Relaxed surfaces of HfGeO4 (I41/amd)

Miller indices refer to the conventional cell with roughly a = 6.7 Å, c = 6.2 Å. A slab's termination, or an adsorbate's site, needn't be the most stable one. Unless it was free, the lattice is the bulk crystal's, which may come from another functional.

A (100) slab (8 Ge, 8 Hf and 32 O atoms), relaxed in r2SCAN:
48
Lattice="6.2463 0 0 0 6.6779 0 0 0 27.5155" pbc="T T F"
O 0.645 1.669 7.542
O 5.602 5.008 7.542
O 4.225 0.451 8.63
Ge 5.519 1.669 8.601
O 4.225 2.888 8.63
O 2.021 3.789 8.63
Ge 0.727 5.008 8.601
O 2.021 6.227 8.63
Hf 2.297 1.669 8.821
Hf 3.949 5.008 8.821
O 0.369 1.669 10.018
O 5.878 5.008 10.018
O 2.666 1.669 10.847
O 3.58 5.008 10.847
O 5.103 0.412 12.092
Hf 0.757 1.669 12.081
Ge 3.9 1.669 12.095
O 5.103 2.927 12.092
O 1.144 3.751 12.092
Ge 2.346 5.008 12.095
Hf 5.489 5.008 12.081
O 1.144 6.266 12.092
O 2.697 1.669 13.344
O 3.549 5.008 13.344
O 0.426 1.669 14.171
O 5.82 5.008 14.171
O 4.267 0.412 15.424
Hf 2.366 1.669 15.435
Ge 5.469 1.669 15.421
O 4.267 2.927 15.424
O 1.979 3.751 15.424
Ge 0.777 5.008 15.421
Hf 3.88 5.008 15.435
O 1.979 6.266 15.424
O 0.457 1.669 16.669
O 5.789 5.008 16.669
O 2.754 1.669 17.497
O 3.492 5.008 17.497
Hf 0.826 1.669 18.695
Hf 5.42 5.008 18.695
O 5.144 0.451 18.885
Ge 3.85 1.669 18.914
O 5.144 2.888 18.885
O 1.102 3.789 18.885
Ge 2.396 5.008 18.914
O 1.102 6.227 18.885
O 2.478 1.669 19.974
O 3.768 5.008 19.974

A (310) slab (10 Ge, 10 Hf and 40 O atoms), relaxed in r2SCAN:
60
Lattice="6.2463 0 0 -3.1231 10.5586 0 0 0 26.8732" pbc="T T F"
O 3.831 6.703 7.547
O 0.872 7.746 8.042
Ge 2.353 6.881 8.509
O 2.537 3.2 8.591
Hf -0.761 6.734 8.787
O 1.234 5.561 9.031
O -1.066 4.743 9.183
Ge 3.883 3.58 9.601
O 3.807 0.102 9.695
Hf 0.893 3.668 9.807
O 3.444 7.304 9.886
O 5.186 2.469 10.031
O 1.132 1.608 10.315
Ge 2.429 0.464 10.684
O -0.435 7.489 10.665
Hf 5.454 0.55 10.901
O 2.803 4.037 10.944
O -1.982 9.858 11.062
O 2.008 9.11 11.547
O 0.481 4.336 11.712
Hf 3.881 7.92 11.831
Ge 0.784 7.911 11.865
O 3.492 0.95 12.023
O 1.982 6.708 12.26
O 4.292 5.929 12.472
O 5.798 1.211 12.802
Ge -0.764 4.731 12.878
Hf 2.402 4.745 12.891
O -0.441 8.326 13.025
O 4.284 3.548 13.3
O 1.962 2.787 13.573
O 3.565 8.568 13.848
Ge 0.764 1.604 13.995
Hf 3.844 1.59 13.982
O 0.449 5.124 14.071
O 1.954 0.406 14.401
O 1.142 10.186 14.613
O 2.754 5.386 14.85
Hf -0.758 8.974 15.042
Ge 2.34 8.983 15.008
O -0.481 1.999 15.162
O 1.115 7.784 15.327
O -1.141 7.036 15.811
O 3.444 2.298 15.929
Hf 0.792 5.785 15.973
Ge 3.817 5.871 16.189
O -2.688 9.405 16.208
O -1.132 4.727 16.558
O 1.06 3.866 16.842
O -0.321 9.589 16.987
Hf 5.354 2.668 17.066
O 2.439 6.234 17.178
Ge 2.364 2.755 17.273
O 1.066 1.592 17.691
O 5.012 0.774 17.842
Hf -2.362 10.16 18.087
O 3.709 3.135 18.283
Ge 0.77 10.013 18.364
O 2.251 9.148 18.831
O -0.708 10.19 19.327

A (110) slab (6 Ge, 6 Hf and 24 O atoms), relaxed in r2SCAN:
36
Lattice="5.6614 0 0 -2.2155 5.2098 0 0 0 28.5718" pbc="T T F"
O -0.147 3.01 7.417
O 2.485 4.804 7.417
Ge 1.169 3.907 8.2
Hf -0.554 1.302 8.504
O 3.179 0.162 9.234
O 1.375 2.443 9.234
O 0.478 0.208 9.88
O 4.076 2.397 9.88
Hf 2.277 1.302 10.729
Ge -1.662 3.907 10.766
O 2.605 3.389 11.649
O -0.267 4.425 11.649
O 3.711 0.776 12.205
O 0.843 1.829 12.205
Ge -0.554 1.302 13.103
Hf 1.169 3.907 13.107
O -0.626 2.796 13.996
O 2.964 5.019 13.996
O 2.205 2.796 14.576
O 0.133 5.019 14.576
Ge 2.277 1.302 15.469
Hf -1.662 3.907 15.465
O 0.88 0.776 16.367
O 3.673 1.829 16.367
O -0.226 3.389 16.923
O 2.564 4.425 16.923
Hf -0.554 1.302 17.843
Ge 1.169 3.907 17.805
O 3.308 0.208 18.691
O 1.245 2.397 18.691
O 0.348 0.162 19.338
O 4.205 2.443 19.338
Hf 2.277 1.302 20.068
Ge -1.662 3.907 20.371
O 2.683 3.01 21.155
O -0.345 4.804 21.155

A (100) slab (12 Ge, 12 Hf and 48 O atoms), relaxed in r2SCAN with the first 24 atoms held:
72
Lattice="6.2463 0 0 0 6.6779 0 0 0 34.1934" pbc="T T F"
O 0.429 1.669 14.178
O 5.817 5.008 14.178
O 4.256 0.42 15.427
Hf 2.342 1.669 15.427
Ge 5.465 1.669 15.427
O 4.256 2.919 15.427
O 1.99 3.759 15.427
Ge 0.781 5.008 15.427
Hf 3.904 5.008 15.427
O 1.99 6.258 15.427
O 0.429 1.669 16.677
O 5.817 5.008 16.677
O 2.694 1.669 17.517
O 3.552 5.008 17.517
O 5.113 0.42 18.766
Hf 0.781 1.669 18.766
Ge 3.904 1.669 18.766
O 5.113 2.919 18.766
O 1.133 3.759 18.766
Ge 2.342 5.008 18.766
Hf 5.465 5.008 18.766
O 1.133 6.258 18.766
O 2.694 1.669 20.015
O 3.552 5.008 20.015
O 0.644 1.669 7.545
O 5.602 5.008 7.545
O 4.225 0.45 8.633
Ge 5.519 1.669 8.605
O 4.225 2.888 8.633
O 2.021 3.789 8.633
Ge 0.727 5.008 8.605
O 2.021 6.227 8.633
Hf 2.298 1.669 8.824
Hf 3.949 5.008 8.824
O 0.369 1.669 10.022
O 5.877 5.008 10.022
O 2.667 1.669 10.849
O 3.58 5.008 10.849
O 5.102 0.413 12.096
Hf 0.757 1.669 12.084
Ge 3.9 1.669 12.098
O 5.102 2.926 12.096
O 1.144 3.752 12.096
Ge 2.347 5.008 12.098
Hf 5.49 5.008 12.084
O 1.144 6.265 12.096
O 2.691 1.669 13.343
O 3.555 5.008 13.343
O 0.432 1.669 20.85
O 5.814 5.008 20.85
O 4.267 0.413 22.097
Hf 2.367 1.669 22.109
Ge 5.47 1.669 22.095
O 4.267 2.926 22.097
O 1.979 3.752 22.097
Ge 0.777 5.008 22.095
Hf 3.88 5.008 22.109
O 1.979 6.265 22.097
O 0.456 1.669 23.344
O 5.79 5.008 23.344
O 2.754 1.669 24.172
O 3.492 5.008 24.172
Hf 0.825 1.669 25.37
Hf 5.421 5.008 25.37
O 5.144 0.45 25.56
Ge 3.85 1.669 25.588
O 5.144 2.888 25.56
O 1.102 3.789 25.56
Ge 2.396 5.008 25.588
O 1.102 6.227 25.56
O 2.479 1.669 26.649
O 3.767 5.008 26.649
